Relaxed structures from a DFT study of Ni on Al's site paired with one Al vacancy in Al3Ni (Pnma)

They can include metastable forms and reference structures, such as a clean host or a free molecule. Learned potentials proposed many of the starting structures, and made any amorphous part.

A periodic cell (Al94Ni33), relaxed in r2SCAN:
127
Lattice="-13.1669 0 0 -6.5835 -7.3073 -9.5349 6.5835 -7.3073 9.5349" pbc="T T T"
Al -8.707 -6.877 -8.966
Al -15.415 -6.916 -8.929
Al -12.053 -6.881 -7.781
Al -5.431 -6.907 -7.801
Ni -12.31 -9.134 -6.94
Ni -5.721 -9.134 -6.797
Al -9.786 -5.485 -6.765
Al -16.396 -5.474 -6.734
Al -14.295 -7.719 -6.532
Al -7.702 -7.705 -6.523
Al -10.999 -7.746 -5.418
Al -4.403 -7.717 -5.382
Al -6.516 -5.481 -5.183
Ni -9.009 -9.134 -5.068
Al -13.084 -5.358 -5.072
Ni -15.587 -9.134 -5.036
Ni -10.709 -5.533 -4.555
Ni -4.16 -5.482 -4.486
Al -13.234 -9.134 -4.366
Al -6.654 -9.134 -4.362
Al -8.764 -4.079 -4.203
Al -15.324 -11.39 -4.144
Al -8.754 -11.365 -4.118
Al -15.324 -6.879 -4.144
Al -8.754 -6.904 -4.118
Al -15.332 -4.05 -4.087
Ni -11.989 -3.922 -3.053
Al -12.053 -11.435 -3.035
Al -5.487 -11.392 -3.007
Al -5.487 -6.876 -3.007
Al -12.053 -6.833 -3.035
Al -5.474 -4.059 -3.015
Al -9.917 -9.134 -2.805
Al -3.354 -9.134 -2.783
Ni -14.05 -5.503 -2.654
Ni -7.493 -5.445 -2.649
Al -9.955 -12.921 -2.059
Ni -12.286 -9.134 -2.143
Ni -5.732 -9.134 -2.116
Al -9.955 -5.348 -2.06
Ni -5.732 -1.827 -2.101
Al -3.234 -12.793 -1.981
Al -3.234 -5.476 -1.981
Al -14.277 -10.539 -1.759
Al -14.277 -7.73 -1.759
Al -14.004 -3.247 -1.764
Al -7.765 -3.205 -1.798
Al -7.721 -10.562 -1.734
Al -7.721 -7.706 -1.734
Al -11.21 -3.267 -0.775
Al -10.981 -10.56 -0.666
Al -10.981 -7.709 -0.666
Al -4.425 -10.547 -0.625
Al -4.425 -7.721 -0.625
Al -4.4 -3.231 -0.631
Al -13.063 -12.768 -0.438
Al -6.541 -12.807 -0.391
Al -13.063 -5.501 -0.438
Al -6.541 -5.462 -0.391
Ni -9.165 -1.827 -0.367
Ni -2.331 -1.827 -0.354
Ni -9.019 -9.134 -0.269
Ni -2.43 -9.134 -0.268
Ni -10.729 -12.775 0.271
Ni -4.148 -12.793 0.278
Ni -10.729 -5.494 0.271
Ni -4.148 -5.476 0.278
Al -6.652 -9.134 0.404
Al -0.041 -9.134 0.395
Al -6.718 -1.827 0.359
Al -0.075 -1.827 0.549
Al -2.165 -11.368 0.629
Al -2.165 -6.9 0.629
Al -2.124 -4.084 0.569
Al -8.832 -4.045 0.606
Al -8.751 -11.37 0.668
Al -8.751 -6.898 0.668
Al 1.146 -11.367 1.742
Al 1.146 -6.902 1.742
Al 1.153 -4.055 1.734
Al -5.463 -11.381 1.774
Al -5.463 -6.887 1.774
Al -5.47 -4.081 1.754
Al -3.322 -1.827 1.933
Al -9.915 -9.134 2.001
Al -3.352 -9.134 2.038
Al -9.954 -1.827 1.967
Ni -7.452 -12.792 2.139
Ni -0.84 -12.783 2.092
Ni -7.452 -5.477 2.139
Ni -0.84 -5.486 2.092
Ni -5.706 -9.134 2.637
Ni 0.879 -9.134 2.657
Al -9.812 -5.487 2.8
Al -3.203 -5.476 2.77
Al -1.103 -10.537 3.004
Al -1.103 -7.731 3.003
Al -1.118 -3.256 3.012
Al -7.712 -3.242 3.003
Al -7.688 -10.529 3.071
Al -7.688 -7.74 3.071
Al 2.189 -10.544 4.144
Al 2.189 -7.725 4.144
Al -4.416 -3.216 4.117
Al 2.18 -3.244 4.152
Al -4.503 -10.549 4.258
Al -4.503 -7.72 4.258
Al 0.067 -5.481 4.352
Ni -8.992 -9.134 4.549
Ni -2.433 -9.134 4.495
Al -6.5 -5.604 4.462
Ni 2.424 -5.48 5.049
Ni -4.126 -5.428 4.98
Al -0.053 -9.134 5.165
Al -2.18 -6.882 5.332
Al -6.565 -9.135 5.435
Al -8.749 -6.911 5.448
Ni -5.405 -7.039 6.482
Al 1.109 -6.902 6.52
Al -3.765 -9.134 6.61
Al 3.325 -9.134 6.811
Ni -7.466 -5.458 6.881
Ni -0.909 -5.516 6.886
Al -1.182 -7.756 7.737
Al -7.421 -7.714 7.771
Al -4.627 -7.695 8.759
Al 2.183 -7.73 8.904

A periodic cell (Al94Ni33), relaxed in r2SCAN:
127
Lattice="-13.1669 0 0 -6.5835 -7.3073 -9.5349 6.5835 -7.3073 9.5349" pbc="T T T"
Al -8.745 -6.895 -8.907
Al -15.294 -6.929 -8.845
Al -12.05 -6.885 -7.8
Al -5.45 -6.887 -7.796
Ni -12.242 -9.137 -7.028
Ni -5.723 -9.132 -6.893
Al -9.787 -5.486 -6.754
Al -16.394 -5.487 -6.732
Al -7.692 -7.718 -6.516
Al -14.156 -7.762 -6.39
Al -11.059 -7.795 -5.392
Al -4.455 -7.708 -5.405
Al -6.529 -5.498 -5.184
Ni -9.013 -9.152 -5.06
Ni -15.683 -9.124 -5.092
Al -13.084 -5.344 -5.043
Ni -10.713 -5.578 -4.551
Ni -4.174 -5.479 -4.495
Al -6.655 -9.14 -4.367
Al -8.759 -11.376 -4.152
Al -15.353 -6.899 -4.161
Al -8.739 -4.106 -4.193
Al -15.356 -11.343 -4.146
Al -8.758 -6.931 -4.126
Al -15.374 -4.072 -4.108
Al -5.478 -11.38 -3.025
Al -12.05 -11.312 -3.008
Al -5.485 -6.898 -3.02
Al -12.049 -6.838 -2.985
Al -5.477 -4.068 -3.03
Ni -11.945 -4.002 -3.035
Al -9.968 -9.147 -2.813
Al -3.368 -9.129 -2.814
Ni -14.063 -5.518 -2.665
Ni -7.47 -5.481 -2.661
Ni -5.736 -9.144 -2.114
Al -9.904 -5.362 -2.055
Ni -5.729 -1.833 -2.124
Ni -12.328 -1.711 -2.058
Al -9.813 -12.752 -1.982
Al -3.238 -12.77 -1.992
Ni -12.265 -9.11 -2.017
Al -3.24 -5.508 -1.991
Al -14.289 -10.496 -1.772
Al -14.287 -7.752 -1.782
Al -14.134 -3.272 -1.792
Al -7.727 -3.247 -1.767
Al -7.722 -10.559 -1.746
Al -7.722 -7.724 -1.74
Al -11.092 -3.28 -0.719
Al -10.969 -10.541 -0.608
Al -4.418 -10.546 -0.635
Al -10.953 -7.702 -0.627
Al -4.421 -7.732 -0.636
Al -4.412 -3.239 -0.636
Al -13.095 -12.77 -0.4
Al -6.523 -12.795 -0.409
Al -13.069 -5.486 -0.449
Al -6.532 -5.481 -0.414
Ni -9.002 -9.133 -0.252
Ni -9.037 -1.845 -0.285
Ni -2.405 -1.842 -0.314
Ni -2.439 -9.13 -0.237
Ni -10.712 -12.792 0.277
Ni -4.151 -12.789 0.267
Ni -10.716 -5.48 0.269
Ni -4.149 -5.486 0.26
Al -6.663 -1.834 0.347
Al -6.64 -9.149 0.415
Al -0.045 -9.126 0.396
Al -0.055 -1.792 0.397
Al -2.165 -11.374 0.615
Al -2.165 -6.893 0.611
Al -2.134 -4.077 0.582
Al -8.729 -11.39 0.653
Al -8.733 -6.892 0.655
Al -8.762 -4.046 0.655
Al -5.471 -6.901 1.747
Al 1.131 -6.882 1.75
Al -5.479 -4.083 1.72
Al 1.121 -4.061 1.715
Al -5.46 -11.391 1.782
Al 1.143 -11.375 1.756
Al -3.369 -9.169 2.021
Al -9.925 -9.132 1.994
Al -9.908 -1.833 1.998
Al -3.307 -1.831 1.954
Ni -0.849 -12.777 2.094
Ni -7.45 -5.474 2.117
Ni -0.86 -5.49 2.096
Ni -7.436 -12.801 2.172
Ni -5.725 -9.152 2.682
Ni 0.867 -9.128 2.651
Al -9.814 -5.465 2.793
Al -3.228 -5.47 2.768
Al -7.727 -10.55 3.027
Al -1.109 -10.539 3.003
Al -1.127 -7.725 3.007
Al -1.11 -3.252 3.007
Al -7.681 -7.718 3.069
Al -7.609 -3.189 3.108
Al 2.167 -10.541 4.133
Al 2.172 -7.719 4.134
Al 2.132 -3.255 4.12
Al -4.467 -3.205 4.11
Al -4.448 -7.727 4.154
Al -4.457 -10.585 4.259
Al -6.551 -5.451 4.377
Al 0.051 -5.492 4.356
Ni -9.007 -9.132 4.516
Ni -2.439 -9.139 4.487
Ni -4.177 -5.45 5.022
Ni 2.421 -5.481 5.038
Al -0.063 -9.127 5.159
Al -6.633 -9.299 5.263
Al -8.761 -6.874 5.408
Al -2.202 -6.899 5.391
Al 1.119 -6.902 6.513
Al -5.473 -6.848 6.527
Al -3.466 -9.306 6.687
Al 3.256 -9.144 6.77
Ni -0.874 -5.502 6.869
Ni -7.447 -5.438 6.883
Al -7.727 -7.684 7.777
Al -1.158 -7.74 7.772
Al -4.36 -7.712 8.888
Al 2.177 -7.73 8.893

A periodic cell (Al94Ni33), relaxed in r2SCAN:
127
Lattice="-13.1669 0 0 -6.5835 -7.3073 -9.5349 6.5835 -7.3073 9.5349" pbc="T T T"
Al -15.328 -6.903 -8.907
Al -8.742 -6.89 -8.883
Al -12.046 -6.898 -7.768
Al -5.457 -6.876 -7.786
Ni -12.324 -9.143 -6.912
Ni -5.716 -9.129 -6.898
Al -16.401 -5.472 -6.748
Al -9.79 -5.506 -6.722
Al -14.291 -7.72 -6.52
Al -7.696 -7.729 -6.503
Al -11.004 -7.776 -5.382
Al -4.421 -7.714 -5.413
Al -6.576 -5.468 -5.099
Al -13.086 -5.299 -5.064
Ni -9.005 -9.151 -5.042
Ni -15.605 -9.123 -5.039
Ni -10.758 -5.594 -4.551
Ni -4.163 -5.479 -4.502
Al -13.248 -9.141 -4.367
Al -6.642 -9.14 -4.362
Al -15.338 -6.875 -4.154
Al -15.347 -11.358 -4.121
Al -8.74 -11.378 -4.14
Al -8.763 -6.876 -4.117
Al -15.378 -4.053 -4.113
Ni -11.935 -3.979 -3.082
Al -12.049 -11.355 -3.021
Al -5.457 -11.383 -3.02
Al -5.459 -6.911 -3.022
Al -12.06 -6.803 -3.003
Al -5.469 -4.083 -3.015
Al -9.925 -9.16 -2.792
Al -3.354 -9.121 -2.779
Ni -14.07 -5.489 -2.672
Ni -7.439 -5.522 -2.636
Al -9.847 -5.196 -2.209
Ni -5.717 -9.156 -2.106
Ni -12.301 -9.108 -2.127
Ni -5.727 -1.834 -2.118
Ni -12.343 -1.707 -2.065
Al -3.237 -12.794 -1.969
Al -9.819 -12.747 -1.981
Al -3.242 -5.493 -1.983
Al -7.753 -3.259 -1.897
Al -14.293 -7.718 -1.758
Al -14.143 -3.256 -1.794
Al -7.701 -10.561 -1.735
Al -14.291 -10.531 -1.729
Al -7.694 -7.742 -1.744
Al -10.977 -7.705 -0.665
Al -11.121 -3.285 -0.738
Al -4.408 -10.558 -0.617
Al -11.013 -10.531 -0.619
Al -4.419 -7.726 -0.628
Al -4.403 -3.243 -0.64
Al -13.082 -5.486 -0.455
Al -13.112 -12.765 -0.39
Al -6.509 -12.779 -0.379
Al -6.511 -5.484 -0.414
Ni -9.016 -9.133 -0.265
Ni -9.037 -1.853 -0.326
Ni -2.414 -1.837 -0.289
Ni -2.436 -9.127 -0.246
Ni -10.727 -5.488 0.213
Ni -10.736 -12.779 0.274
Ni -4.141 -12.791 0.3
Ni -4.14 -5.482 0.276
Al -6.67 -1.879 0.348
Al -6.642 -9.156 0.427
Al -0.07 -9.125 0.42
Al -0.055 -1.79 0.397
Al -8.755 -11.381 0.643
Al -8.748 -6.892 0.627
Al -2.154 -6.883 0.628
Al -8.785 -4.079 0.571
Al -2.134 -4.071 0.589
Al -2.153 -11.36 0.674
Al 1.135 -6.881 1.729
Al -5.475 -4.076 1.736
Al 1.138 -4.06 1.704
Al -5.429 -11.386 1.821
Al 1.089 -11.367 1.765
Al -5.465 -6.903 1.752
Al -9.942 -1.83 1.945
Al -9.93 -9.125 1.991
Al -3.346 -9.141 2.034
Al -3.353 -1.828 1.966
Ni -7.433 -12.788 2.147
Ni -7.453 -5.484 2.096
Ni -0.849 -5.468 2.103
Ni -0.859 -12.778 2.165
Ni -5.708 -9.157 2.693
Ni 0.863 -9.13 2.652
Al -9.815 -5.471 2.769
Al -3.226 -5.468 2.768
Al -7.736 -10.537 3.004
Al -1.097 -7.71 3.006
Al -7.736 -3.241 2.993
Al -1.109 -3.236 3.001
Al -7.674 -7.723 3.067
Al -1.19 -10.589 3.16
Al 2.166 -10.538 4.134
Al 2.166 -7.722 4.132
Al -4.42 -3.237 4.115
Al 2.168 -3.242 4.108
Al -4.445 -7.725 4.157
Al -4.252 -10.614 4.271
Al 0.08 -5.471 4.35
Al -6.538 -5.447 4.357
Ni -9.004 -9.126 4.512
Ni -2.428 -9.033 4.478
Ni -4.163 -5.466 5.027
Ni 2.434 -5.478 5.031
Al -6.582 -9.348 5.22
Al -0.088 -9.157 5.175
Al -8.751 -6.882 5.405
Al -2.181 -6.859 5.379
Al -5.489 -6.862 6.51
Al 1.129 -6.9 6.518
Al -3.498 -9.387 6.615
Al 3.25 -9.133 6.764
Ni -7.452 -5.452 6.886
Ni -0.863 -5.502 6.893
Al -1.148 -7.756 7.746
Al -7.737 -7.682 7.793
Al -4.377 -7.71 8.867
Al 2.176 -7.727 8.9

A periodic cell (Al94Ni33), relaxed in r2SCAN:
127
Lattice="-13.1669 0 0 -6.5835 -7.3073 -9.5349 6.5835 -7.3073 9.5349" pbc="T T T"
Al -15.334 -6.898 -8.902
Al -8.738 -6.909 -8.897
Al -12.033 -6.891 -7.767
Al -5.443 -6.892 -7.793
Ni -12.311 -9.13 -6.884
Ni -5.723 -9.137 -6.891
Al -9.778 -5.48 -6.76
Al -16.396 -5.476 -6.747
Al -14.286 -7.721 -6.527
Al -7.692 -7.725 -6.511
Al -10.996 -7.752 -5.372
Al -4.431 -7.726 -5.407
Al -6.515 -5.495 -5.179
Ni -15.615 -9.134 -5.054
Al -13.069 -5.332 -5.086
Ni -9.007 -9.151 -5.035
Ni -10.685 -5.541 -4.565
Ni -4.164 -5.478 -4.504
Al -13.247 -9.133 -4.369
Al -6.639 -9.136 -4.354
Al -15.353 -6.885 -4.182
Al -8.723 -4.1 -4.178
Al -15.364 -11.363 -4.133
Al -8.75 -11.39 -4.139
Al -8.738 -6.914 -4.115
Al -15.384 -4.047 -4.14
Al -12.052 -11.354 -3.015
Al -5.46 -11.373 -3.023
Al -5.46 -6.892 -3.013
Al -12.054 -6.763 -2.992
Al -5.459 -4.069 -3.019
Ni -11.933 -4.013 -3.048
Al -9.931 -9.128 -2.786
Al -3.363 -9.117 -2.792
Ni -14.085 -5.492 -2.77
Ni -7.456 -5.479 -2.643
Ni -12.308 -9.091 -2.133
Ni -5.722 -9.141 -2.099
Ni -5.72 -1.832 -2.098
Ni -12.339 -1.731 -2.066
Al -9.823 -12.758 -1.989
Al -3.243 -12.789 -1.978
Al -3.193 -5.484 -1.962
Al -9.898 -5.372 -2.039
Al -14.3 -10.512 -1.756
Al -14.29 -7.678 -1.783
Al -14.1 -3.332 -1.784
Al -7.709 -3.24 -1.765
Al -7.707 -10.559 -1.739
Al -7.701 -7.721 -1.736
Al -11.123 -3.325 -0.729
Al -10.992 -10.523 -0.644
Al -4.402 -10.545 -0.627
Al -10.972 -7.697 -0.648
Al -4.408 -7.714 -0.623
Al -4.4 -3.254 -0.624
Al -13.115 -12.774 -0.403
Al -6.516 -12.795 -0.386
Al -6.521 -5.476 -0.397
Ni -9.005 -9.133 -0.266
Ni -2.418 -9.097 -0.256
Ni -2.392 -1.88 -0.288
Ni -9.036 -1.844 -0.294
Ni -10.734 -12.781 0.259
Ni -4.14 -12.791 0.284
Ni -10.669 -5.492 0.294
Ni -4.146 -5.482 0.283
Al -6.632 -9.148 0.416
Al -0.044 -9.117 0.381
Al -6.649 -1.835 0.39
Al -0.041 -1.803 0.397
Al -8.752 -11.379 0.639
Al -2.155 -11.36 0.634
Al -8.724 -6.91 0.648
Al -2.115 -6.854 0.641
Al -8.773 -4.059 0.608
Al -2.092 -4.12 0.611
Al 1.012 -6.848 1.634
Al 1.016 -4.107 1.628
Al 1.135 -11.361 1.735
Al -5.476 -4.069 1.746
Al -5.444 -11.386 1.789
Al -5.472 -6.907 1.751
Al -3.356 -9.153 2.016
Al -9.935 -9.117 1.978
Al -9.953 -1.84 1.954
Al -3.346 -1.839 1.974
Ni -7.436 -12.788 2.135
Ni -0.841 -12.783 2.102
Ni -7.457 -5.481 2.11
Ni -0.922 -5.484 2.242
Ni 0.866 -9.124 2.634
Ni -5.718 -9.155 2.683
Al -9.856 -5.477 2.755
Al -3.267 -5.483 2.791
Al -7.736 -10.534 3
Al -1.098 -10.538 3.016
Al -1.112 -7.73 3.041
Al -7.721 -3.239 3.007
Al -1.109 -3.239 3.034
Al -7.675 -7.722 3.073
Al 2.154 -10.533 4.125
Al 2.141 -7.689 4.086
Al 2.138 -3.271 4.077
Al -4.419 -3.24 4.131
Al -4.44 -7.738 4.162
Al -4.433 -10.568 4.254
Al 0.067 -5.493 4.403
Al -6.542 -5.449 4.369
Ni -9.023 -9.12 4.504
Ni -2.424 -9.138 4.505
Ni -4.171 -5.48 5.049
Ni 2.429 -5.477 5.036
Al -0.052 -9.129 5.183
Al -6.64 -9.314 5.251
Al -8.774 -6.882 5.405
Al -2.191 -6.898 5.401
Al -5.493 -6.872 6.522
Al 1.133 -6.908 6.519
Al -3.463 -9.315 6.702
Al 3.255 -9.15 6.769
Ni -7.46 -5.454 6.884
Ni -0.867 -5.501 6.893
Al -7.737 -7.706 7.783
Al -1.143 -7.745 7.776
Al -4.383 -7.723 8.881
Al 2.192 -7.733 8.902

A periodic cell (Al94Ni33), relaxed in r2SCAN:
127
Lattice="-13.1669 0 0 -6.5835 -7.3073 -9.5349 6.5835 -7.3073 9.5349" pbc="T T T"
Al -15.315 -6.905 -8.896
Al -8.758 -6.9 -8.904
Al -12.061 -6.888 -7.772
Al -5.449 -6.881 -7.791
Ni -12.327 -9.124 -6.875
Ni -5.722 -9.135 -6.899
Al -16.389 -5.479 -6.783
Al -9.793 -5.475 -6.756
Al -14.309 -7.676 -6.455
Al -7.704 -7.725 -6.527
Al -10.985 -7.747 -5.403
Al -4.409 -7.727 -5.429
Al -6.553 -5.501 -5.197
Ni -9.005 -9.159 -5.06
Ni -15.6 -9.115 -5.028
Al -13.094 -5.317 -5.043
Ni -4.224 -5.479 -4.627
Ni -10.692 -5.543 -4.547
Al -13.24 -9.132 -4.358
Al -6.641 -9.126 -4.374
Al -8.725 -4.093 -4.182
Al -15.347 -11.355 -4.121
Al -8.733 -11.387 -4.147
Al -8.745 -6.925 -4.115
Al -15.451 -6.835 -4.032
Al -15.48 -4.109 -3.997
Al -12.045 -11.366 -3.013
Al -5.455 -11.365 -3.027
Al -5.421 -6.852 -3.028
Al -12.024 -6.834 -3.03
Al -5.426 -4.109 -3.042
Ni -11.899 -3.97 -3.045
Al -9.911 -9.149 -2.796
Al -3.344 -9.116 -2.767
Ni -13.975 -5.503 -2.712
Ni -7.46 -5.48 -2.653
Ni -12.291 -9.117 -2.13
Ni -5.707 -9.105 -2.119
Al -9.9 -5.363 -2.059
Ni -5.702 -1.871 -2.117
Ni -12.328 -1.717 -2.059
Al -9.806 -12.759 -1.991
Al -3.249 -12.79 -1.976
Al -14.279 -7.702 -1.769
Al -14.13 -3.279 -1.792
Al -7.699 -3.25 -1.77
Al -7.688 -10.552 -1.745
Al -14.287 -10.516 -1.745
Al -7.691 -7.713 -1.743
Al -10.972 -7.708 -0.663
Al -11.097 -3.287 -0.724
Al -10.99 -10.533 -0.639
Al -4.429 -10.538 -0.624
Al -4.425 -7.682 -0.601
Al -4.412 -3.29 -0.608
Al -13.08 -5.493 -0.46
Al -13.111 -12.775 -0.396
Al -6.519 -12.791 -0.397
Al -6.488 -5.479 -0.41
Ni -9.005 -9.13 -0.279
Ni -2.445 -9.115 -0.26
Ni -2.424 -1.855 -0.286
Ni -9.031 -1.843 -0.304
Ni -10.724 -12.781 0.255
Ni -4.156 -12.79 0.28
Ni -10.727 -5.49 0.258
Al -6.646 -9.142 0.423
Al -0.062 -9.106 0.386
Ni -4.185 -5.484 0.396
Al -6.66 -1.838 0.398
Al -0.062 -1.81 0.397
Al -8.737 -11.372 0.641
Al -2.172 -11.368 0.625
Al -8.739 -6.897 0.644
Al -2.172 -6.866 0.613
Al -8.782 -4.072 0.608
Al -2.145 -4.111 0.569
Al 1.132 -11.375 1.738
Al 1.123 -6.885 1.732
Al 1.123 -4.068 1.719
Al -5.468 -11.385 1.787
Al -5.49 -6.913 1.791
Al -5.495 -4.064 1.786
Al -3.37 -9.167 2.015
Al -9.924 -9.124 1.97
Al -9.939 -1.825 1.951
Al -3.361 -1.837 1.969
Ni -0.858 -12.784 2.087
Ni -7.461 -5.481 2.12
Ni -0.856 -5.484 2.131
Ni -7.436 -12.785 2.151
Ni 0.87 -9.128 2.628
Ni -5.734 -9.16 2.693
Al -9.824 -5.478 2.782
Al -3.238 -5.476 2.783
Al -1.107 -10.54 3.001
Al -1.119 -7.726 2.999
Al -7.743 -3.229 3.007
Al -1.116 -3.246 2.99
Al -7.765 -10.566 3.054
Al -7.7 -7.733 3.069
Al 2.18 -10.535 4.101
Al 2.177 -7.722 4.125
Al -4.419 -3.236 4.142
Al 2.175 -3.237 4.114
Al -4.44 -7.746 4.174
Al -4.437 -10.571 4.25
Al -6.535 -5.453 4.371
Al 0.073 -5.495 4.368
Ni -9.012 -9.14 4.528
Ni -2.425 -9.133 4.484
Ni -4.156 -5.484 5.045
Ni 2.435 -5.477 5.041
Al -0.055 -9.137 5.163
Al -6.645 -9.332 5.267
Al -8.757 -6.892 5.415
Al -2.175 -6.904 5.392
Al -5.484 -6.866 6.527
Al 1.138 -6.915 6.517
Al -3.45 -9.303 6.691
Al 3.269 -9.147 6.787
Ni -7.458 -5.456 6.887
Ni -0.853 -5.503 6.878
Al -1.124 -7.753 7.769
Al -7.727 -7.702 7.793
Al -4.379 -7.711 8.886
Al 2.162 -7.739 8.906

A periodic cell (Al94Ni33), relaxed in r2SCAN:
127
Lattice="-13.1669 0 0 -6.5835 -7.3073 -9.5349 6.5835 -7.3073 9.5349" pbc="T T T"
Al -15.321 -6.891 -8.875
Al -8.751 -6.901 -8.907
Al -12.052 -6.883 -7.775
Al -5.447 -6.894 -7.781
Ni -12.306 -9.13 -6.902
Ni -5.735 -9.136 -6.896
Al -9.792 -5.473 -6.752
Al -16.393 -5.495 -6.702
Al -14.277 -7.721 -6.496
Al -7.713 -7.726 -6.523
Al -10.992 -7.748 -5.403
Al -4.425 -7.733 -5.388
Al -6.529 -5.512 -5.18
Ni -9.012 -9.157 -5.047
Ni -15.597 -9.117 -5.029
Al -13.133 -5.244 -4.968
Ni -10.699 -5.543 -4.547
Ni -4.21 -5.513 -4.48
Al -13.231 -9.15 -4.361
Al -6.652 -9.136 -4.366
Al -8.725 -4.098 -4.189
Al -15.342 -11.354 -4.124
Al -8.746 -11.385 -4.132
Al -8.751 -6.923 -4.113
Al -15.348 -6.826 -4.149
Al -5.49 -4.057 -3.051
Al -12.03 -11.369 -3.012
Al -5.475 -11.372 -3.023
Al -5.481 -6.891 -3.002
Al -12.046 -6.836 -3.035
Ni -11.973 -4.005 -3.042
Al -9.922 -9.148 -2.788
Al -3.363 -9.138 -2.783
Ni -14.042 -5.555 -2.635
Ni -7.474 -5.477 -2.648
Ni -12.29 -9.127 -2.122
Ni -5.732 -9.141 -2.105
Al -9.92 -5.37 -2.064
Al -3.205 -5.341 -2.078
Ni -5.742 -1.82 -2.117
Ni -12.346 -1.723 -2.058
Al -9.812 -12.767 -1.972
Al -3.245 -12.779 -1.977
Al -14.183 -3.301 -1.892
Al -14.282 -7.745 -1.762
Al -7.724 -3.232 -1.772
Al -7.711 -10.565 -1.721
Al -14.283 -10.531 -1.739
Al -7.714 -7.724 -1.734
Al -10.975 -7.708 -0.662
Al -11.102 -3.29 -0.728
Al -10.985 -10.54 -0.621
Al -4.432 -10.548 -0.61
Al -4.409 -7.714 -0.642
Al -4.431 -3.241 -0.648
Al -13.062 -5.493 -0.451
Al -13.097 -12.765 -0.38
Al -6.522 -12.783 -0.387
Al -6.522 -5.473 -0.409
Ni -2.436 -9.133 -0.255
Ni -2.42 -1.853 -0.333
Ni -9.037 -1.841 -0.281
Ni -9.011 -9.128 -0.249
Ni -4.141 -5.481 0.244
Ni -10.718 -12.783 0.289
Ni -4.156 -12.79 0.286
Ni -10.723 -5.49 0.265
Al -6.649 -9.146 0.431
Al -0.052 -9.137 0.417
Al -6.654 -1.829 0.382
Al -0.071 -1.828 0.375
Al -2.172 -11.377 0.635
Al -8.738 -6.887 0.646
Al -2.159 -6.887 0.608
Al -8.787 -4.066 0.609
Al -2.137 -4.083 0.566
Al -8.736 -11.372 0.679
Al -5.452 -6.896 1.744
Al 1.127 -6.893 1.739
Al -5.458 -4.069 1.732
Al 1.121 -4.063 1.718
Al -5.482 -11.388 1.808
Al 1.167 -11.369 1.791
Al -3.347 -1.841 1.947
Al -3.354 -9.166 2.017
Al -9.919 -9.103 2.006
Al -9.95 -1.823 1.968
Ni -0.843 -12.784 2.105
Ni -7.441 -5.467 2.103
Ni -0.858 -5.485 2.1
Ni -7.446 -12.778 2.217
Ni -5.715 -9.148 2.672
Ni 0.888 -9.141 2.676
Al -9.818 -5.465 2.779
Al -3.223 -5.475 2.763
Al -1.099 -10.543 3.009
Al -1.113 -7.725 3.014
Al -1.126 -3.251 3.003
Al -7.718 -3.227 2.999
Al -7.797 -10.551 3.102
Al -7.653 -7.705 3.055
Al 2.165 -7.704 4.138
Al -4.413 -3.246 4.114
Al 2.163 -3.233 4.117
Al 2.358 -10.561 4.186
Al -4.44 -7.746 4.156
Al -4.439 -10.57 4.254
Al 0.061 -5.492 4.354
Al -6.517 -5.425 4.356
Ni -2.423 -9.137 4.492
Ni -8.993 -9.03 4.497
Ni -4.155 -5.488 5.025
Ni 2.426 -5.461 5.036
Al -0.031 -9.138 5.145
Al -6.667 -9.349 5.256
Al -2.181 -6.906 5.396
Al -8.751 -6.841 5.39
Al -5.481 -6.873 6.519
Al 1.115 -6.893 6.513
Al -3.476 -9.305 6.684
Al 3.222 -9.219 6.69
Ni -7.447 -5.456 6.895
Ni -0.869 -5.5 6.886
Al -7.743 -7.702 7.761
Al -1.155 -7.736 7.781
Al -4.381 -7.714 8.889
Al 2.185 -7.724 8.871
